Relaxed point defects in ZnSiO3 (C2/c)

Each is one defect in a periodic cell, named by the atoms that it adds and removes. Nearby atoms may have rearranged, and its site needn't be the most stable one. Unless it was free, the lattice is the bulk crystal's, which may come from another functional.

O in place of one Zn atom (O49Si16Zn15, charge -3, atomic moments summing to 0.9 μB), loosely relaxed in r2SCAN:
80
Lattice="-9.7998 0 0.0223 -3.8957 0 9.846 -1.9479 9.2027 4.923" pbc="T T T"
O -6.4 0.101 0.272
O -8.914 0.678 0.739
Si -3.369 0.765 1.175
Si -7.444 0.73 1.375
O -1.885 0.688 1.772
O -6.827 2.156 1.854
O -4.399 0.367 2.394
O -2.447 4.506 2.689
O -4.912 3.72 3.186
O -9.533 2.227 3.42
Zn -11.109 1.139 3.604
Zn -6.352 2.374 3.705
Si -9.182 3.743 3.653
Zn -6.364 5.517 3.706
Si -3.392 3.843 3.786
O -7.642 3.885 4.24
O -7.76 6.968 4.249
O -2.816 2.428 4.327
O -10.185 4.406 4.765
O -5.402 8.893 4.843
O -3.434 4.847 5.07
O -8.337 0.083 5.191
O -5.927 2.159 5.575
O -10.846 6.797 5.575
O -10.823 0.782 5.666
O -5.91 5.406 5.677
Si -10.242 5.39 6.061
Zn -7.319 6.802 6.103
Si -5.373 0.749 6.153
Zn -2.482 2.063 6.186
Zn -7.25 3.633 6.174
Zn -2.462 8.36 6.212
Si -9.317 0.783 6.278
Si -4.387 5.356 6.28
O -3.845 0.698 6.707
O -8.716 2.217 6.732
O -8.737 5.47 6.668
O -3.863 6.776 6.813
O -6.399 0.085 7.229
O -11.196 4.742 7.214
O -4.362 4.252 7.469
O -9.357 8.98 7.631
O -6.931 7.137 7.925
O -11.825 2.355 8.062
O -6.964 3.969 8.101
O -11.816 8.267 8.202
Si -11.223 3.777 8.529
O -5.215 2.171 8.611
Zn -8.207 2.457 8.585
Zn -8.166 5.629 8.594
Si -6.34 8.498 8.552
Si -5.406 3.783 8.701
Zn -3.567 6.936 8.716
Zn -3.62 1.167 8.794
Si -10.311 8.336 8.786
O -9.724 3.706 9.148
O -4.845 8.421 9.168
O -9.668 6.924 9.257
O -5.348 5.571 9.382
O -12.203 4.413 9.662
O -7.337 8.975 9.744
O -7.854 2.154 10.439
O -5.377 3.848 10.417
O -7.743 5.324 10.524
O -12.662 6.797 10.579
Si -12.154 5.331 11.015
Si -6.149 5.261 11.028
Zn -9.253 3.519 11.08
Zn -9.146 6.628 11.089
Zn -14.179 8.202 11.125
O -10.616 5.291 11.574
O -5.65 6.703 11.654
O -13.102 4.71 12.177
O -11.272 9.096 12.575
O -8.879 6.922 12.967
O -13.742 8.346 13.056
Zn -5.397 7.002 13.532
Si -8.327 8.35 13.491
Si -12.257 8.41 13.673
O -6.82 8.303 14.07

O in place of one Zn atom (O49Si16Zn15, charge +1, atomic moments summing to 0.9 μB), loosely relaxed in r2SCAN:
80
Lattice="-9.7998 0 0.0223 -3.8957 0 9.846 -1.9479 9.2027 4.923" pbc="T T T"
O -6.294 0.251 0.155
O -8.845 0.627 0.69
Si -3.538 0.852 1.006
Si -7.362 0.753 1.31
O -1.866 1.112 1.472
O -6.839 2.183 1.86
O -4.247 0.29 2.324
O -2.471 4.49 2.668
O -9.702 2.288 3.242
O -4.944 3.761 3.182
Zn -11.121 1.022 3.697
Zn -6.369 2.4 3.709
Si -9.263 3.788 3.658
Zn -6.363 5.55 3.734
Si -3.427 3.789 3.782
O -2.816 2.349 4.222
O -7.724 3.842 4.224
O -7.745 6.994 4.328
O -10.253 4.271 4.862
O -8.306 0.27 5.051
O -3.425 4.68 5.151
O -10.76 6.744 5.503
O -5.917 2.197 5.568
O -10.814 0.763 5.678
O -5.906 5.354 5.7
Si -5.341 0.781 6.092
Zn -2.43 2.164 6.116
Si -10.251 5.336 6.101
Zn -12.039 8.181 6.124
Zn -7.299 3.62 6.162
Zn -7.31 6.747 6.176
Si -9.28 0.781 6.252
Si -4.384 5.311 6.298
O -8.773 2.235 6.726
O -8.736 5.392 6.716
O -3.848 0.867 6.753
O -3.797 6.734 6.786
O -6.329 0.165 7.231
O -11.276 4.864 7.278
O -9.253 8.942 7.529
O -4.41 4.275 7.599
O -11.793 2.404 8.008
O -6.828 7.046 8.007
O -6.935 3.81 8.122
O -11.802 8.472 8.086
Si -6.247 8.461 8.527
Zn -8.455 2.541 8.561
Si -11.296 3.841 8.555
Zn -8.335 5.697 8.64
Zn -13.14 7.025 8.634
Zn -13.069 0.911 8.675
Si -10.269 8.455 8.7
Si -5.461 3.88 8.758
O -4.714 8.462 9.092
O -9.787 3.869 9.168
O -9.78 7.018 9.251
O -5.04 2.299 9.367
O -12.3 4.342 9.73
O -7.223 9.017 9.699
O -5.39 4.854 10.025
O -7.979 2.26 10.383
O -12.758 6.776 10.498
O -7.887 5.446 10.562
O -5.194 2.346 10.838
Si -12.26 5.329 11.029
Zn -9.385 3.648 11.105
Zn -9.359 6.751 11.108
Zn -14.101 8.222 11.077
Si -6.382 5.44 11.188
O -10.731 5.347 11.62
O -5.792 6.877 11.639
O -13.24 4.794 12.223
O -11.187 8.967 12.455
O -8.848 6.943 12.952
O -13.689 8.407 13.032
Si -8.266 8.364 13.446
Zn -15.107 7.016 13.511
Si -12.169 8.424 13.645
O -6.763 8.335 14.064
O -9.257 8.951 14.617

O in place of one Si atom (O49Si15Zn16, charge -2), loosely relaxed in r2SCAN:
80
Lattice="-9.7998 0 0.0223 -3.8957 0 9.846 -1.9479 9.2027 4.923" pbc="T T T"
O -8.774 1.09 0.722
Si -3.353 0.754 1.09
Zn -0.513 2.204 1.198
O -7.566 1.119 1.545
O -1.834 0.714 1.705
O -7.12 2.49 1.893
O -2.535 4.531 2.823
O -9.979 2.47 3.086
O -5.017 3.705 3.181
Zn -1.463 0.939 3.625
Si -9.414 3.827 3.725
Zn -6.531 2.472 3.763
Si -3.541 3.762 3.849
Zn -6.508 5.815 3.9
O -2.917 2.319 4.226
O -7.908 3.809 4.326
O -7.728 7.328 4.446
O -8.195 0.294 4.733
O -10.395 4.216 4.992
O -3.577 4.595 5.253
O -10.715 0.809 5.544
O -10.842 6.726 5.47
O -5.872 2.223 5.578
O -6.061 5.346 5.719
Si -9.14 0.687 6.013
Si -5.251 0.791 5.987
Zn -12.099 2.207 6.073
Zn -2.419 8.149 6.114
Si -10.329 5.369 6.164
Zn -7.368 3.683 6.26
Si -4.559 5.354 6.318
Zn -7.869 7.212 6.377
O -3.733 0.807 6.605
O -8.627 2.057 6.68
O -8.801 5.381 6.725
O -3.909 6.791 6.69
O -6.201 0.05 7.084
O -6.291 9.187 7.055
O -11.306 5.046 7.437
O -9.116 8.233 7.402
O -4.553 4.51 7.718
O -11.846 2.592 7.917
O -11.722 8.271 8.032
O -6.797 6.861 8.129
O -7.025 3.707 8.226
Si -6.265 8.34 8.464
Zn -12.972 1.056 8.597
Si -11.28 3.917 8.638
Zn -13.155 6.976 8.574
Si -10.158 8.217 8.58
Zn -8.546 2.222 8.658
Zn -8.336 5.573 8.713
Si -5.504 3.749 8.8
O -4.737 8.411 9.049
O -9.813 0.854 9.185
O -4.847 2.317 9.158
O -9.749 3.835 9.187
O -9.852 6.866 9.445
O -7.202 9.078 9.563
O -12.24 4.348 9.885
O -5.464 4.601 10.203
O -12.882 6.75 10.468
O -7.756 2.241 10.607
O -7.919 5.395 10.673
Zn -14.154 8.264 11.032
Zn -9.268 3.451 11.095
Si -12.302 5.406 11.145
Si -6.415 5.381 11.278
Zn -9.366 6.736 11.264
O -5.793 6.834 11.641
O -10.84 5.498 11.844
O -11.092 8.63 12.01
O -13.321 4.956 12.364
O -13.611 8.514 12.962
O -8.722 6.948 13.081
Si -8.127 8.417 13.405
Si -12.007 8.66 13.42
Zn -14.965 7.103 13.472
O -6.612 8.453 14.02
O -9.119 9.134 14.461

O in place of one Si atom (O49Si15Zn16, charge -4), loosely relaxed in r2SCAN:
80
Lattice="-9.7998 0 0.0223 -3.8957 0 9.846 -1.9479 9.2027 4.923" pbc="T T T"
O -8.875 0.398 0.455
Si -3.339 0.741 1.095
Zn -9.293 2.034 1.23
O -1.861 0.64 1.713
O -6.942 1.671 2.309
O -2.555 4.56 2.808
O -9.846 2.419 3.066
O -5.037 3.724 3.2
Zn -1.404 1.004 3.54
Si -9.347 3.809 3.682
Si -3.546 3.775 3.828
Zn -6.461 2.424 3.937
Zn -6.608 5.743 3.92
O -2.911 2.329 4.2
O -7.844 3.876 4.307
O -7.736 7.35 4.474
O -8.19 0.279 4.784
O -10.334 4.159 4.957
O -3.57 4.569 5.255
O -10.711 0.846 5.501
O -10.77 6.676 5.457
O -5.842 2.231 5.742
O -6.052 5.3 5.741
Si -9.157 0.71 6.023
Si -5.262 0.756 6.024
Zn -12.122 2.177 6.058
Si -10.282 5.322 6.122
Zn -12.109 8.347 6.082
Zn -7.356 3.724 6.322
Si -4.55 5.317 6.339
Zn -7.961 7.321 6.387
O -3.745 0.771 6.632
O -8.635 2.082 6.688
O -8.761 5.36 6.722
O -3.91 6.746 6.703
O -6.303 9.094 6.993
O -11.266 4.978 7.37
O -9.137 8.358 7.414
O -4.551 4.436 7.712
O -11.858 2.565 7.906
O -11.742 8.303 8.065
O -6.871 6.874 8.156
O -6.975 3.608 8.29
Si -6.294 8.343 8.447
Zn -3.37 7.016 8.514
Zn -13.073 1.06 8.592
Si -11.265 3.893 8.601
Si -10.176 8.255 8.578
Zn -8.523 2.189 8.698
Zn -8.353 5.547 8.727
Si -5.447 3.716 8.878
O -4.78 8.408 9.048
O -9.87 0.863 9.17
O -9.741 3.821 9.174
O -4.716 2.37 9.333
O -9.864 6.866 9.383
O -7.206 0.028 9.466
O -7.2 9.162 9.529
O -12.256 4.446 9.772
O -5.47 4.721 10.165
O -12.914 6.766 10.429
O -7.824 2.218 10.684
O -7.93 5.454 10.67
Zn -4.396 8.22 10.982
Si -12.338 5.42 11.097
Zn -9.434 3.273 11.154
Zn -9.432 6.708 11.217
Si -6.429 5.42 11.265
O -11.362 2.865 11.388
O -5.813 6.864 11.643
O -10.91 5.569 11.82
O -11.095 8.665 12.021
O -8.167 9.137 11.968
O -13.339 4.936 12.323
O -13.568 8.401 12.858
O -8.952 6.917 13.071
Si -8.253 8.326 13.39
Si -12.038 8.658 13.416
Zn -14.976 7.166 13.505
O -6.804 8.137 14.005

O in place of one Si atom (O49Si15Zn16, charge -1, atomic moments summing to 0.9 μB), loosely relaxed in r2SCAN:
80
Lattice="-9.7998 0 0.0223 -3.8957 0 9.846 -1.9479 9.2027 4.923" pbc="T T T"
O -8.717 1.132 0.729
Si -3.34 0.769 1.08
O -7.405 1.201 1.21
Zn -0.567 2.253 1.208
O -1.816 0.707 1.692
O -7.143 2.389 1.887
O -4.335 0.011 2.122
O -2.541 4.518 2.83
O -9.977 2.448 3.075
O -5.001 3.636 3.182
Zn -1.464 0.906 3.631
Si -9.403 3.798 3.728
Zn -6.476 2.432 3.797
Si -3.525 3.733 3.865
Zn -6.498 5.857 3.913
O -2.892 2.299 4.244
O -7.889 3.724 4.299
O -7.755 7.326 4.461
O -8.221 0.319 4.747
O -10.373 4.197 4.996
O -3.57 4.575 5.261
O -10.874 6.707 5.484
O -10.729 0.789 5.561
O -5.861 2.236 5.628
O -6.062 5.301 5.705
Si -9.157 0.698 6.036
Si -5.253 0.789 5.984
Zn -12.09 2.192 6.1
Zn -2.504 8.062 6.123
Si -10.342 5.349 6.168
Zn -7.366 3.681 6.253
Si -4.569 5.321 6.319
Zn -7.962 7.284 6.392
O -3.734 0.784 6.591
O -8.648 2.068 6.704
O -8.814 5.42 6.721
O -3.938 6.763 6.709
O -6.201 0.024 7.066
O -11.308 4.998 7.442
O -9.161 8.44 7.378
O -4.553 4.492 7.728
O -11.859 2.546 7.965
O -11.748 8.264 8.034
O -6.857 6.905 8.098
O -7.034 3.723 8.234
Si -6.276 8.362 8.448
Zn -13.081 1.028 8.561
Zn -13.18 6.951 8.598
Si -10.184 8.267 8.578
Zn -8.541 2.229 8.672
Si -11.288 3.886 8.658
Zn -8.307 5.563 8.694
Si -5.512 3.742 8.804
O -4.755 8.389 9.051
O -9.788 0.838 9.202
O -4.851 2.304 9.169
O -9.758 3.822 9.223
O -9.792 6.91 9.394
O -7.216 9.129 9.528
O -12.239 4.322 9.914
O -5.464 4.58 10.218
O -12.864 6.744 10.485
O -7.733 2.261 10.6
O -7.917 5.399 10.683
Zn -14.145 8.266 11.036
Zn -9.107 3.649 11.091
Si -12.287 5.398 11.16
Zn -9.382 6.795 11.244
Si -6.403 5.378 11.293
O -5.782 6.828 11.651
O -10.809 5.49 11.84
O -11.093 8.625 12.02
O -13.299 4.943 12.381
O -13.622 8.531 12.986
O -8.725 6.948 13.076
Si -8.129 8.418 13.401
Si -12.014 8.653 13.422
Zn -14.956 7.099 13.482
O -6.609 8.47 14.025
O -9.115 9.147 14.45

O in place of one Si atom (O49Si15Zn16, charge -3, atomic moments summing to 0.9 μB), loosely relaxed in r2SCAN:
80
Lattice="-9.7998 0 0.0223 -3.8957 0 9.846 -1.9479 9.2027 4.923" pbc="T T T"
O -9.024 0.423 0.549
Si -3.342 0.769 1.106
Zn -9.997 1.906 1.221
O -1.858 0.69 1.747
O -6.607 2.238 1.895
O -4.368 0.088 2.183
O -2.499 4.518 2.791
O -9.91 2.364 3.105
O -4.958 3.719 3.238
Zn -1.46 0.913 3.636
Si -9.38 3.755 3.682
Zn -6.443 2.438 3.816
Si -3.473 3.781 3.87
Zn -6.583 5.771 3.917
O -2.877 2.332 4.262
O -7.86 3.773 4.266
O -7.779 7.306 4.478
O -8.212 0.325 4.802
O -10.333 4.155 4.96
O -3.484 4.631 5.257
O -10.756 6.677 5.466
O -10.734 0.811 5.577
O -5.88 2.21 5.653
O -6.005 5.267 5.695
Si -9.168 0.709 6.066
Si -5.28 0.77 6.064
Zn -12.126 2.191 6.117
Si -10.277 5.308 6.128
Zn -12.112 8.188 6.112
Zn -7.333 3.697 6.275
Si -4.518 5.327 6.325
Zn -8.095 7.399 6.393
O -3.757 0.795 6.664
O -8.661 2.086 6.73
O -8.754 5.398 6.695
O -3.892 6.754 6.746
O -6.243 0.032 7.14
O -11.251 4.949 7.376
O -9.138 8.588 7.42
O -4.531 4.42 7.68
O -11.842 2.553 7.959
O -6.887 6.941 8.068
O -11.738 8.272 8.103
O -7.012 3.738 8.248
Si -6.309 8.382 8.466
Zn -12.938 1.023 8.642
Si -11.264 3.896 8.638
Zn -13.167 6.981 8.604
Si -10.162 8.314 8.584
Zn -8.591 2.185 8.707
Zn -8.26 5.546 8.677
Si -5.481 3.754 8.828
O -4.783 8.403 9.061
O -9.862 0.816 9.209
O -9.746 3.841 9.217
O -4.827 2.363 9.262
O -9.773 6.915 9.343
O -7.215 9.086 9.62
O -12.284 4.498 9.752
O -5.456 4.752 10.127
O -12.899 6.797 10.515
O -7.706 2.255 10.562
O -7.932 5.376 10.688
O -11.641 2.434 11.033
Zn -4.408 8.264 11.011
Zn -9.066 3.595 11.114
Si -12.344 5.409 11.111
Zn -9.476 6.725 11.186
Si -6.403 5.405 11.266
O -5.832 6.86 11.643
O -10.881 5.445 11.805
O -11.097 8.629 12.031
O -13.337 4.872 12.311
O -13.601 8.443 12.912
O -8.962 6.922 13.007
Si -8.268 8.317 13.417
Si -12.037 8.63 13.427
Zn -14.999 7.142 13.499
O -6.823 8.083 14.027
O -9.182 9.095 14.501

O in place of one Si atom (O49Si15Zn16, charge +1, atomic moments summing to 0.9 μB), loosely relaxed in r2SCAN:
80
Lattice="-9.7998 0 0.0223 -3.8957 0 9.846 -1.9479 9.2027 4.923" pbc="T T T"
O -8.751 0.97 0.75
Si -3.333 0.764 1.02
O -7.472 1.008 1.236
O -1.831 0.725 1.662
O -7.219 2.121 1.914
O -2.579 4.492 2.825
O -9.976 2.445 3.055
O -5.02 3.54 3.183
Zn -1.482 0.935 3.626
Si -9.382 3.776 3.738
Zn -6.421 2.308 3.882
Si -3.54 3.706 3.876
Zn -6.452 5.852 3.899
O -2.882 2.293 4.279
O -7.866 3.611 4.306
O -5.251 0.158 4.47
O -7.704 7.347 4.469
O -8.207 0.399 4.739
O -10.338 4.186 5.014
O -3.609 4.572 5.253
O -10.866 6.706 5.511
O -10.709 0.8 5.569
O -6.091 5.326 5.727
O -5.852 2.268 5.766
Si -9.153 0.714 6.047
Si -5.232 0.803 5.979
Zn -12.077 2.187 6.127
Zn -2.514 8.059 6.103
Zn -7.333 3.719 6.242
Si -10.342 5.336 6.189
Si -4.577 5.334 6.317
Zn -7.9 7.243 6.394
O -3.716 0.734 6.58
O -3.941 6.779 6.698
O -8.636 2.064 6.791
O -8.81 5.437 6.751
O -6.271 9.153 6.941
O -9.132 8.501 7.383
O -11.308 4.959 7.461
O -4.57 4.534 7.745
O -11.87 2.502 8.007
O -11.743 8.313 8.02
O -6.915 6.973 8.144
O -7.038 3.706 8.24
Si -6.276 8.425 8.414
Zn -13.14 1.011 8.539
Zn -3.393 6.957 8.566
Si -10.211 8.333 8.591
Zn -8.467 2.25 8.699
Si -11.292 3.853 8.685
Zn -8.311 5.572 8.708
Si -5.497 3.741 8.808
O -4.766 8.413 9.038
O -9.793 0.872 9.129
O -4.837 2.3 9.161
O -9.755 3.795 9.252
O -7.149 0.047 9.404
O -9.757 6.991 9.376
O -12.238 4.268 9.958
O -5.472 4.541 10.241
O -12.846 6.734 10.469
O -7.796 2.254 10.559
O -7.913 5.429 10.681
Zn -4.365 8.233 11.007
Zn -4.493 2.297 11.051
Zn -9.098 3.772 11.117
Si -12.266 5.392 11.164
Si -6.397 5.368 11.307
Zn -9.365 6.875 11.251
O -5.752 6.803 11.671
O -10.762 5.493 11.812
O -8.109 9.073 11.868
O -11.046 8.613 12.003
O -13.244 4.953 12.421
O -13.591 8.52 12.991
O -8.719 6.927 13.113
Si -8.106 8.402 13.358
Si -11.989 8.609 13.377
Zn -14.938 7.07 13.502
O -6.595 8.488 14.003

Zn in place of one O atom (O47Si16Zn17, charge +2), loosely relaxed in r2SCAN:
80
Lattice="-9.7998 0 0.0223 -3.8957 0 9.846 -1.9479 9.2027 4.923" pbc="T T T"
Si -3.402 0.749 1.145
Si -7.219 0.79 1.301
Zn -9.558 1.026 1.499
O -1.872 0.871 1.774
O -6.685 2.207 1.849
O -4.38 0.23 2.328
O -2.442 4.345 2.516
O -9.915 2.413 2.888
O -4.928 3.855 3.171
Si -9.256 3.771 3.546
Zn -6.275 2.429 3.71
Zn -6.316 5.626 3.694
Zn -1.611 0.956 3.754
Si -3.431 3.863 3.787
O -7.768 3.689 4.165
O -2.873 2.45 4.323
O -7.749 7.007 4.323
O -10.258 4.204 4.758
O -5.324 8.933 4.809
O -8.335 0.262 4.965
O -3.397 4.907 5.037
O -10.72 6.661 5.474
O -10.815 0.817 5.645
O -5.855 2.203 5.558
O -5.932 5.331 5.636
Si -10.208 5.225 6.03
Si -5.32 0.777 6.088
Zn -7.332 3.556 6.14
Zn -2.445 7.685 6.092
Si -9.276 0.76 6.209
Zn -12.212 2.192 6.228
Si -4.429 5.295 6.248
Zn -7.331 6.716 6.169
O -8.702 5.286 6.643
O -3.803 0.801 6.702
O -8.734 2.164 6.784
O -3.916 6.707 6.862
O -11.225 4.733 7.203
O -6.29 0.247 7.289
O -4.361 4.226 7.482
O -9.178 8.915 7.477
O -11.727 8.429 7.931
O -6.869 6.974 8.016
O -11.798 2.368 8.113
O -6.877 3.767 8.101
Si -6.34 8.408 8.535
Zn -8.301 2.439 8.635
Si -11.231 3.815 8.564
Zn -8.342 5.577 8.592
Si -10.225 8.412 8.639
Zn -13.207 1.029 8.716
Si -5.362 3.769 8.676
Zn -13.196 7.066 8.692
O -4.802 8.442 9.118
O -9.704 3.803 9.151
O -9.754 6.983 9.202
O -4.837 2.394 9.377
O -12.206 4.467 9.69
O -7.297 8.949 9.736
O -10.181 0.303 9.913
O -5.39 4.802 9.991
O -7.72 2.24 10.499
O -7.895 5.448 10.539
O -12.742 6.879 10.521
Si -12.197 5.434 11.009
Zn -9.289 3.689 11.085
Si -6.388 5.483 11.109
Zn -9.307 6.826 11.077
Zn -14.16 8.313 11.114
Zn -5.438 2.879 11.257
O -10.68 5.431 11.611
O -5.801 6.861 11.659
O -13.192 4.872 12.182
O -11.2 8.886 12.368
O -8.753 6.989 12.925
O -13.716 8.458 13.069
Zn -15.036 7.037 13.495
Si -8.222 8.412 13.468
Si -12.166 8.423 13.597
O -6.696 8.394 14.114

Zn in place of one O atom (O47Si16Zn17, charge +4), loosely relaxed in r2SCAN:
80
Lattice="-9.7998 0 0.0223 -3.8957 0 9.846 -1.9479 9.2027 4.923" pbc="T T T"
O -8.851 0.645 0.664
Si -3.638 0.726 1.256
Zn -1.686 2.651 1.472
O -2.093 0.792 1.857
O -2.434 4.274 2.391
O -4.6 0.435 2.544
O -9.857 2.639 2.781
O -4.882 3.673 3.087
Si -9.24 3.98 3.533
Zn -6.224 5.556 3.631
Si -3.361 3.815 3.724
Zn -1.502 0.856 3.792
Zn -6.206 2.424 3.793
O -7.749 3.644 4.107
O -7.679 6.794 4.181
O -2.736 2.453 4.295
O -10.185 4.762 4.657
O -3.338 4.931 4.912
O -5.474 8.808 4.981
O -8.348 0.149 5.216
O -8.323 8.955 5.278
O -5.873 2.161 5.624
O -5.832 5.264 5.583
O -10.844 0.769 5.739
O -10.37 7.187 5.84
Zn -7.293 3.593 6.15
Si -10.061 5.518 6.116
Zn -7.099 6.736 6.068
Si -9.694 8.768 6.105
Si -5.399 0.74 6.213
Zn -2.46 2.144 6.182
Si -4.314 5.32 6.183
Si -9.323 0.814 6.34
Zn -2.84 8.424 6.279
O -8.551 5.356 6.649
O -3.847 0.772 6.745
O -8.786 2.279 6.743
O -3.856 6.754 6.77
O -11.12 4.909 7.208
O -6.356 0.355 7.487
O -4.237 4.274 7.458
O -9.408 9.049 7.663
O -6.895 7.085 7.947
O -11.768 2.431 8.045
O -6.759 3.739 8.111
O -11.907 8.496 8.159
Si -11.121 3.843 8.476
Zn -3.431 0.956 8.604
Zn -8.216 2.454 8.574
Zn -8.28 5.727 8.569
Zn -3.531 7.006 8.626
Si -6.435 8.465 8.643
Si -5.256 3.881 8.673
Si -10.402 8.42 8.82
O -9.623 3.826 9.106
O -9.824 6.958 9.202
O -4.881 8.429 9.172
O -4.692 2.557 9.5
O -12.1 4.253 9.806
O -5.272 5.025 9.872
O -7.4 8.828 9.921
O -12.588 6.87 10.391
O -7.861 2.192 10.479
O -7.798 5.517 10.494
Zn -12.852 2.602 10.794
Zn -9.027 3.935 10.973
Si -12.035 5.481 10.965
Zn -9.203 6.956 11.031
Si -6.276 5.506 11.069
Zn -14.108 8.204 11.126
O -10.511 5.382 11.526
O -5.75 6.841 11.747
O -13.055 5.009 12.124
O -11.2 9.086 12.612
O -8.814 7.028 12.896
O -13.679 8.287 13.076
Zn -5.385 7.103 13.61
Si -12.137 8.245 13.619
Si -8.352 8.408 13.575
O -6.825 8.318 14.193

Zn in place of one O atom (O47Si16Zn17, charge -2), loosely relaxed in r2SCAN:
80
Lattice="-9.7998 0 0.0223 -3.8957 0 9.846 -1.9479 9.2027 4.923" pbc="T T T"
O -8.753 0.885 0.724
Si -3.293 0.97 1.201
Zn -10.039 2.368 1.35
Si -7.199 0.799 1.361
O -1.761 0.938 1.73
O -6.818 2.257 2
O -4.247 0.357 2.386
O -2.498 4.425 2.683
O -4.985 3.807 3.293
O -9.85 2.242 3.358
Zn -1.509 0.939 3.705
Si -9.308 3.704 3.72
Zn -6.379 5.437 3.714
Zn -6.398 2.412 3.835
Si -3.468 3.856 3.864
O -2.905 2.424 4.345
O -7.816 3.769 4.38
O -8.226 0.484 4.832
O -10.298 4.447 4.791
Zn -7.607 9.01 4.961
O -3.477 4.858 5.151
O -5.991 5.544 5.643
O -10.81 6.891 5.556
O -10.816 0.808 5.653
O -5.909 2.254 5.688
Si -9.247 0.694 6.073
Si -5.34 0.813 6.132
Si -10.272 5.466 6.082
Zn -7.484 6.934 6.144
Zn -12.185 2.155 6.182
Zn -12.223 8.307 6.21
Si -4.493 5.485 6.272
Zn -7.469 3.486 6.368
O -8.759 5.455 6.676
O -3.837 0.843 6.756
O -3.88 6.901 6.762
O -8.772 2.005 6.876
O -6.338 0.159 7.239
O -11.262 4.975 7.277
O -9.289 8.947 7.532
O -4.466 4.521 7.597
O -11.819 2.543 8.001
O -6.861 7.051 8.073
O -6.944 3.92 8.17
O -11.798 8.354 8.152
Si -6.294 8.474 8.532
Si -11.264 3.962 8.568
Zn -13.166 6.921 8.644
Zn -13.173 1.167 8.692
Zn -8.244 5.543 8.66
Si -10.256 8.444 8.689
Zn -9.172 1.892 8.818
Si -5.445 3.905 8.765
O -9.724 3.808 9.084
O -4.764 8.439 9.116
O -4.8 2.514 9.295
O -9.717 7.054 9.29
O -12.199 4.497 9.746
O -7.244 9.09 9.713
O -5.442 4.897 10.066
O -7.815 2.351 10.549
O -12.918 6.697 10.501
O -7.926 5.487 10.649
Zn -4.45 8.159 11.013
Zn -9.282 3.635 11.104
Si -12.198 5.403 11.221
Si -6.421 5.431 11.24
Zn -9.407 6.821 11.173
O -10.561 5.196 11.516
O -11.099 8.399 11.682
O -5.866 6.86 11.754
O -13.19 4.296 12.016
O -12.137 6.303 12.871
O -13.643 8.45 12.872
Si -12.057 7.941 12.984
O -8.905 7.023 13.071
Si -8.284 8.442 13.514
Zn -15.064 7.215 13.565
O -6.764 8.459 14.096
O -9.216 9.108 14.699

Zn in place of one O atom (O47Si16Zn17, charge -4), loosely relaxed in r2SCAN:
80
Lattice="-9.7998 0 0.0223 -3.8957 0 9.846 -1.9479 9.2027 4.923" pbc="T T T"
O -9.004 0.294 0.644
Si -3.295 0.744 1.069
Zn -9.951 2.1 1.244
Si -7.536 0.794 1.264
O -1.818 0.797 1.708
O -4.309 0.063 2.158
O -2.474 4.459 2.714
O -10.004 2.414 3.204
O -4.967 3.979 3.299
Zn -6.484 2.498 3.475
Si -9.327 3.836 3.639
Zn -1.525 0.97 3.675
Zn -6.396 5.567 3.757
Si -3.467 3.87 3.865
O -2.958 2.407 4.324
O -7.803 3.928 4.304
O -7.734 7.113 4.434
O -8.31 0.194 5.033
O -10.276 4.09 4.99
O -3.391 4.804 5.203
O -5.891 2.221 5.486
O -10.799 6.603 5.497
O -10.796 0.84 5.659
O -5.899 5.444 5.715
Si -5.302 0.806 5.973
Si -10.252 5.229 6.141
Zn -12.173 8.004 6.1
Si -9.276 0.755 6.22
Zn -12.11 2.312 6.185
Zn -7.296 3.568 6.158
Zn -7.351 6.787 6.245
Si -4.401 5.385 6.335
O -3.786 0.803 6.598
O -8.71 5.391 6.675
O -8.663 2.14 6.76
O -3.831 6.798 6.85
O -6.255 0.149 7.127
O -11.227 4.705 7.292
O -9.268 8.86 7.432
O -4.417 4.366 7.608
O -11.845 2.43 8.074
O -6.862 3.731 8.108
O -6.796 6.933 8.086
O -11.737 8.264 8.128
Si -6.238 8.402 8.47
Zn -13.153 0.911 8.611
Zn -8.317 2.411 8.627
Zn -8.314 5.527 8.63
Si -10.212 8.378 8.666
Si -5.374 3.726 8.758
Si -11.204 3.812 8.773
Zn -12.965 6.807 8.753
O -9.54 3.912 8.941
O -4.733 8.483 9.057
O -4.827 2.284 9.202
O -9.598 7.004 9.235
O -12.151 5.03 9.472
O -7.237 9.033 9.587
O -10.282 0.338 9.971
O -5.41 4.683 10.088
O -7.789 2.18 10.471
O -7.915 5.298 10.593
O -13.098 6.797 10.681
Zn -9.304 3.45 11.072
Zn -9.366 6.644 11.102
Zn -4.492 8.273 11.052
Zn -11.581 3.043 11.232
Si -12.403 5.363 11.213
Si -6.409 5.361 11.195
O -5.946 6.843 11.595
O -10.978 5.921 11.82
O -11.228 8.982 12.455
O -13.497 5.258 12.633
O -8.81 6.945 12.925
O -13.717 8.417 13.041
Zn -14.866 6.791 13.421
Si -8.177 8.349 13.351
Si -12.208 8.475 13.66
O -6.692 8.209 13.936
O -9.135 9.028 14.495
